Relaxed surfaces of RhCu7 (Fm-3m)

Miller indices refer to the conventional cell with roughly a = 7.2 Å. A slab's termination, or an adsorbate's site, needn't be the most stable one. Unless it was free, the lattice is the bulk crystal's, which may come from another functional.

A (111) slab (14 Cu and 2 Rh atoms), relaxed in RPBE with the first 8 atoms held:
16
Lattice="5.2376 0 0 -2.6188 4.5359 0 0 0 20.7547" pbc="T T F"
Cu 1.323 0.764 5.943
Cu 3.915 0.764 5.943
Cu 2.619 3.009 5.943
Cu 0 3.024 5.973
Rh 0 0 8.058
Cu 2.619 0 8.058
Cu -1.309 2.268 8.058
Cu 1.309 2.268 8.058
Cu 0 1.513 10.192
Cu 2.619 1.512 10.194
Cu -1.309 3.779 10.192
Cu 1.309 3.779 10.192
Cu 1.306 0.754 12.313
Cu 3.931 0.754 12.313
Rh 0 3.024 12.29
Cu 2.619 3.028 12.313

A (111) slab with C added as an adsorbate (1 C, 14 Cu and 2 Rh atoms), relaxed in RPBE with the first 8 atoms held:
17
Lattice="5.2376 0 0 -2.6188 4.5359 0 0 0 20.7547" pbc="T T F"
Cu 1.323 0.764 5.943
Cu 3.915 0.764 5.943
Cu 2.619 3.009 5.943
Cu 0 3.024 5.973
Rh 0 0 8.058
Cu 2.619 0 8.058
Cu -1.309 2.268 8.058
Cu 1.309 2.268 8.058
Cu 0 1.527 10.163
Cu 2.619 1.497 10.244
Cu -1.32 3.793 10.182
Cu 1.32 3.793 10.182
Rh 0 3.089 12.322
Cu 2.619 3.088 12.268
Cu 1.334 0.772 12.439
Cu 3.903 0.772 12.439
C 0 1.749 13.467

A (111) slab with C added as an adsorbate (1 C, 14 Cu and 2 Rh atoms), relaxed in RPBE with the first 8 atoms held:
17
Lattice="5.2376 0 0 -2.6188 4.5359 0 0 0 20.7547" pbc="T T F"
Cu 1.323 0.764 5.943
Cu 3.915 0.764 5.943
Cu 2.619 3.009 5.943
Cu 0 3.024 5.973
Rh 0 0 8.058
Cu 2.619 0 8.058
Cu -1.309 2.268 8.058
Cu 1.309 2.268 8.058
Cu 0 1.495 10.209
Cu 2.619 1.523 10.206
Cu -1.303 3.801 10.174
Cu 1.303 3.801 10.174
Cu 2.619 3.118 12.25
Rh 0 3.16 12.338
Cu 1.28 0.915 12.447
Cu 3.958 0.915 12.447
C 0 4.494 13.494
